Relaxed point defects in CuAlMg3Te5 (P21)

Each is one defect in a periodic cell, named by the atoms that it adds and removes. Nearby atoms may have rearranged, and its site needn't be the most stable one. Unless it was free, the lattice is the bulk crystal's, which may come from another functional.

Ni in place of one Cu atom (Al6Cu5Mg18NiTe30, charge +1, atomic moments summing to 1.7 μB), relaxed in r2SCAN+rVV10:
60
Lattice="-2.5063 -7.2517 7.256 -9.1939 0 -7.2581 2.5063 -14.5034 -7.256" pbc="T T T"
Mg -7.462 -14.475 -12.126
Te -7.482 -11.685 -12.13
Mg -3.294 -14.442 -10.702
Te -8.378 -8.074 -9.614
Mg -4.191 -10.941 -8.284
Te -4.295 -8.125 -8.255
Te -4.295 -15.391 -8.244
Al -6.746 -14.494 -7.749
Al -6.746 -7.251 -7.741
Te -6.745 -19.122 -7.637
Te -6.719 -11.874 -7.633
Te -6.723 -4.626 -7.619
Te 0.075 -15.487 -6.938
Al 0.032 -10.83 -6.679
Te -2.406 -11.74 -6.253
Mg -2.504 -14.551 -6.25
Mg -2.515 -7.324 -6.232
Te -7.464 -15.539 -5.464
Cu -7.585 -18.117 -5.407
Cu -7.579 -10.866 -5.413
Te -7.485 -8.283 -5.447
Cu -7.592 -3.618 -5.403
Te -7.457 -1.036 -5.432
Mg -9.981 -14.504 -4.881
Te -9.985 -11.706 -4.919
Mg -3.411 -18.048 -3.812
Mg -3.403 -10.822 -3.757
Mg -3.382 -3.652 -3.784
Te -3.171 -15.325 -3.718
Te -3.216 -8.085 -3.707
Te -5.981 -18.964 -3.553
Te -5.989 -11.721 -3.559
Te -5.992 -4.456 -3.552
Mg -5.791 -14.46 -3.49
Mg -5.808 -7.2 -3.482
Mg 0.825 -18.104 -2.387
Te 0.801 -15.319 -2.365
Mg 0.799 -10.867 -2.348
Cu -1.596 -7.284 -1.859
Te -1.749 -19.089 -1.757
Cu -1.599 -14.486 -1.841
Te -1.72 -11.907 -1.803
Te -1.711 -4.702 -1.816
Mg -6.698 -10.963 -1.041
Te -6.834 -8.13 -0.991
Mg -6.704 -3.708 -1.03
Al -9.27 -7.237 -0.464
Te -2.469 -15.477 0.381
Te -2.483 -8.261 0.363
Al -2.448 -10.887 0.486
Al -2.43 -3.65 0.451
Te -4.901 -11.754 0.976
Mg -5.002 -7.313 1.005
Te -4.889 -4.488 0.985
Mg -0.819 -7.245 2.334
Te -0.812 -4.438 2.351
Te -5.672 -8.13 3.582
Mg -1.689 -10.964 4.867
Te -1.728 -8.134 4.904
Ni -4.086 -7.159 5.372

Ni in place of one Cu atom (Al6Cu5Mg18NiTe30, charge +3, atomic moments summing to 1.6 μB), relaxed in r2SCAN+rVV10:
60
Lattice="-2.5063 -7.2517 7.256 -9.1939 0 -7.2581 2.5063 -14.5034 -7.256" pbc="T T T"
Mg -7.474 -14.488 -12.14
Te -7.465 -11.692 -12.137
Mg -3.296 -14.46 -10.691
Mg -4.183 -10.932 -8.285
Te -4.305 -15.391 -8.237
Te -4.308 -8.12 -8.24
Al -6.749 -14.506 -7.753
Al -6.754 -7.24 -7.735
Te -6.742 -19.116 -7.637
Te -6.718 -11.882 -7.625
Te -6.727 -4.612 -7.625
Te 0.066 -15.481 -6.963
Al 0.041 -10.846 -6.699
Te -2.393 -11.748 -6.268
Mg -2.505 -14.554 -6.248
Mg -2.505 -7.325 -6.227
Te -7.452 -15.544 -5.454
Cu -7.576 -18.113 -5.407
Cu -7.579 -10.851 -5.422
Te -7.483 -8.276 -5.434
Cu -7.578 -3.617 -5.405
Te -7.456 -1.04 -5.429
Mg -9.978 -14.502 -4.888
Te -9.976 -11.699 -4.929
Te -9.983 -4.437 -4.907
Mg -3.405 -18.068 -3.824
Mg -3.397 -10.829 -3.796
Mg -3.379 -3.636 -3.798
Te -3.165 -15.339 -3.703
Te -3.211 -8.092 -3.687
Te -5.991 -18.969 -3.564
Te -6.002 -11.721 -3.576
Te -5.994 -4.454 -3.555
Mg -5.79 -14.47 -3.461
Mg -5.818 -7.194 -3.447
Mg 0.806 -18.128 -2.388
Te 0.781 -15.333 -2.374
Mg 0.801 -10.867 -2.358
Te 0.802 -8.072 -2.364
Cu -1.599 -7.276 -1.853
Te -1.775 -19.11 -1.765
Cu -1.605 -14.483 -1.839
Te -1.725 -11.916 -1.809
Te -1.713 -4.695 -1.811
Mg -6.701 -10.938 -1.038
Te -6.844 -8.116 -0.974
Mg -6.696 -3.703 -1.02
Al -9.283 -7.237 -0.461
Te -2.464 -15.487 0.378
Te -2.486 -8.243 0.369
Al -2.459 -10.873 0.473
Al -2.425 -3.634 0.461
Te -4.898 -11.757 0.97
Mg -5.017 -7.301 1.023
Te -4.874 -4.487 0.979
Mg -0.822 -7.236 2.348
Te -5.665 -8.117 3.611
Mg -1.689 -10.951 4.858
Te -1.714 -8.152 4.896
Ni -4.058 -7.17 5.374

Ni in place of one Cu atom (Al6Cu5Mg18NiTe30, atomic moments summing to 0.9 μB), relaxed in r2SCAN+rVV10:
60
Lattice="-2.5063 -7.2517 7.256 -9.1939 0 -7.2581 2.5063 -14.5034 -7.256" pbc="T T T"
Te -7.499 -11.696 -12.156
Mg -7.492 -14.499 -12.139
Mg -3.26 -14.458 -10.724
Mg -4.181 -10.955 -8.281
Te -4.283 -15.385 -8.246
Te -4.294 -8.13 -8.249
Al -6.735 -14.501 -7.747
Al -6.746 -7.249 -7.742
Te -6.74 -19.13 -7.637
Te -6.72 -11.875 -7.63
Te -6.728 -4.624 -7.623
Te 0.03 -15.511 -6.881
Al 0.052 -10.864 -6.768
Te -2.395 -11.748 -6.256
Mg -2.495 -14.571 -6.222
Mg -2.507 -7.323 -6.226
Te -7.467 -15.541 -5.459
Te -7.48 -8.283 -5.454
Cu -7.592 -18.127 -5.406
Cu -7.591 -10.869 -5.408
Cu -7.594 -3.612 -5.4
Te -7.465 -1.025 -5.442
Mg -9.988 -14.502 -4.884
Te -10.003 -11.701 -4.898
Mg -10.009 -7.256 -4.892
Te -9.998 -4.455 -4.893
Mg -3.392 -18.066 -3.786
Mg -3.395 -10.828 -3.767
Mg -3.375 -3.575 -3.755
Te -3.202 -15.33 -3.698
Te -3.221 -8.087 -3.703
Te -5.98 -18.968 -3.551
Mg -5.802 -14.455 -3.483
Te -5.99 -11.714 -3.549
Mg -5.816 -7.196 -3.478
Te -5.979 -4.45 -3.55
Mg 0.799 -18.122 -2.379
Te 0.813 -15.324 -2.355
Mg 0.806 -10.877 -2.366
Te 0.814 -8.077 -2.356
Cu -1.601 -7.268 -1.853
Te -1.724 -19.153 -1.807
Cu -1.595 -14.492 -1.841
Te -1.718 -11.905 -1.797
Te -1.716 -4.684 -1.795
Mg -6.702 -10.952 -1.028
Te -6.827 -8.127 -0.99
Mg -6.7 -3.711 -1.021
Al -9.283 -7.253 -0.496
Te -2.47 -15.489 0.384
Te -2.48 -8.254 0.371
Al -2.455 -10.879 0.494
Al -2.439 -3.635 0.491
Te -4.91 -11.748 0.998
Mg -5.017 -7.33 1.034
Te -4.897 -4.504 0.992
Te -5.646 -8.074 3.599
Mg -1.707 -10.892 4.889
Te -1.727 -8.088 4.88
Ni -4.079 -7.194 5.477

Ni in place of one Cu atom (Al6Cu5Mg18NiTe30, charge +2, atomic moments summing to 2.4 μB), relaxed in r2SCAN+rVV10:
60
Lattice="-2.5063 -7.2517 7.256 -9.1939 0 -7.2581 2.5063 -14.5034 -7.256" pbc="T T T"
Mg -7.468 -14.486 -12.134
Te -7.485 -11.694 -12.14
Mg -3.304 -14.442 -10.699
Mg -4.188 -10.93 -8.293
Te -4.304 -15.389 -8.245
Te -4.297 -8.117 -8.245
Al -6.749 -14.498 -7.754
Al -6.744 -7.239 -7.74
Te -6.747 -19.124 -7.642
Te -6.715 -11.875 -7.634
Te -6.724 -4.617 -7.619
Te 0.054 -15.472 -6.946
Al 0.027 -10.851 -6.704
Te -2.408 -11.745 -6.266
Mg -2.516 -14.55 -6.249
Mg -2.504 -7.324 -6.224
Te -7.454 -15.543 -5.462
Cu -7.596 -18.115 -5.418
Cu -7.585 -10.858 -5.423
Te -7.47 -8.278 -5.444
Cu -7.587 -3.622 -5.398
Te -7.453 -1.042 -5.429
Mg -9.98 -14.511 -4.89
Te -9.983 -11.713 -4.922
Te -9.997 -4.442 -4.903
Mg -3.427 -18.053 -3.829
Mg -3.403 -10.825 -3.783
Mg -3.371 -3.614 -3.779
Te -3.172 -15.332 -3.711
Te -3.207 -8.089 -3.69
Te -6.001 -18.96 -3.566
Te -6.001 -11.721 -3.569
Te -5.982 -4.444 -3.551
Mg -5.795 -14.464 -3.477
Mg -5.808 -7.189 -3.458
Mg 0.788 -18.138 -2.384
Te 0.788 -15.336 -2.371
Mg 0.798 -10.864 -2.358
Te -10.865 -8.166 -2.368
Te 0.817 -8.071 -2.363
Cu -1.59 -7.278 -1.852
Te -1.806 -19.131 -1.778
Cu -1.603 -14.483 -1.843
Te -1.724 -11.909 -1.804
Te -1.706 -4.691 -1.81
Mg -6.703 -10.948 -1.035
Te -6.825 -8.118 -0.971
Mg -6.703 -3.705 -1.025
Al -9.264 -7.242 -0.458
Te -2.467 -15.493 0.375
Te -2.486 -8.251 0.37
Al -2.456 -10.878 0.483
Al -2.424 -3.635 0.458
Te -4.901 -11.75 0.982
Mg -5.005 -7.299 1.032
Te -4.879 -4.481 0.979
Mg -0.808 -7.246 2.336
Te -5.676 -8.084 3.621
Mg -1.681 -10.972 4.862
Ni -4.02 -7.192 5.388

Ni in place of one Cu atom (Al12Cu11Mg36NiTe60, charge -1), relaxed in r2SCAN+rVV10:
120
Lattice="0 14.5034 0 -14.2065 0 7.2539 6.6876 0 14.514" pbc="T T T"
Mg -0.799 0.003 2.373
Te -0.809 2.809 2.35
Mg -0.804 7.262 2.368
Te -0.809 10.064 2.353
Mg -5.897 3.678 3.478
Te -5.719 6.424 3.55
Mg -5.897 10.935 3.481
Te -5.721 13.678 3.553
Mg -1.698 3.631 4.883
Te -1.696 6.435 4.898
Mg -1.702 10.89 4.884
Te -1.704 13.69 4.901
Cu -4.118 0.017 5.413
Cu -4.108 7.269 5.404
Te -4.223 2.608 5.451
Te -4.224 9.858 5.453
Mg 2.516 3.547 6.226
Mg -9.192 3.554 6.227
Mg -9.194 10.819 6.226
Mg 2.51 10.818 6.226
Te -9.308 6.386 6.264
Te 2.391 6.381 6.265
Te -9.302 13.642 6.272
Te 2.393 13.641 6.261
Al -11.76 0.006 6.758
Al -0.054 0.007 6.771
Al -11.761 7.266 6.759
Al -0.055 7.267 6.767
Te -11.738 2.637 6.869
Te -0.032 2.637 6.875
Te -11.737 9.892 6.873
Te -0.035 9.893 6.878
Te -4.977 6.262 7.629
Te -4.982 13.523 7.643
Al -4.956 10.9 7.748
Al -4.956 3.632 7.752
Te -7.405 2.753 8.246
Mg -7.514 7.193 8.289
Te -7.406 10.017 8.25
Mg -7.53 14.419 8.345
Cu -12.602 3.643 9.1
Cu -0.912 3.641 9.101
Te -12.488 6.234 9.056
Te -0.794 6.232 9.057
Cu -12.599 10.896 9.106
Cu -0.913 10.895 9.107
Te -12.482 13.485 9.059
Te -0.798 13.483 9.06
Te -3.317 2.803 9.615
Mg -3.319 7.267 9.633
Te -3.322 10.066 9.618
Mg -3.333 14.495 9.684
Mg 3.306 3.671 10.715
Mg 3.302 10.937 10.723
Mg -8.378 3.665 10.769
Te -8.222 6.417 10.806
Te 3.477 6.417 10.804
Mg -8.389 10.992 10.751
Te 3.481 13.678 10.797
Te -10.994 2.798 10.948
Te -8.168 13.713 10.888
Mg -10.768 0.049 11.023
Mg 0.883 0.051 11.03
Te 0.705 2.799 10.951
Mg -10.809 7.314 11.028
Mg 0.884 7.308 11.027
Te 0.705 10.048 10.955
Te -10.985 10.054 10.953
Mg -4.251 3.613 12.149
Mg -4.226 10.94 12.145
Te -4.204 6.427 12.153
Te -4.309 13.718 12.172
Ni -6.592 0.048 12.686
Cu 5.091 0.013 12.65
Te -6.73 2.516 12.689
Te 4.973 2.604 12.704
Cu -6.612 7.275 12.654
Cu 5.089 7.266 12.654
Te -6.73 9.857 12.705
Te 4.973 9.855 12.703
Mg -0.026 3.552 13.475
Te -0.118 6.384 13.52
Mg -0.014 10.823 13.475
Te -0.108 13.637 13.521
Al -2.574 7.27 14.017
Al -2.602 14.494 13.982
Te -2.552 2.627 14.126
Te -2.549 9.894 14.126
Te -7.46 13.546 14.791
Al -7.437 3.629 14.938
Te -7.482 6.269 14.881
Te 4.217 6.263 14.886
Te 4.222 13.517 14.885
Al 4.239 3.635 14.994
Al -7.458 10.936 14.989
Al 4.241 10.891 14.994
Te -9.896 2.752 15.491
Te 1.787 2.759 15.494
Mg -10.01 7.191 15.534
Mg 1.676 7.186 15.536
Te -9.911 10.007 15.496
Te 1.788 10.012 15.497
Mg -9.972 14.421 15.52
Mg 1.676 14.43 15.535
Cu -3.424 3.638 16.349
Te -3.298 6.228 16.311
Te -3.3 13.483 16.308
Cu -3.421 10.898 16.355
Mg -5.843 14.495 16.82
Te -5.829 2.797 16.851
Mg -5.824 7.266 16.87
Te -5.825 10.057 16.864
Te -1.807 2.802 18.208
Te -1.806 10.053 18.21
Mg -1.64 0.054 18.278
Mg -1.631 7.311 18.281
Mg -6.706 3.623 19.369
Te -6.708 6.429 19.405
Mg -6.708 10.893 19.379
Te -6.703 13.692 19.394
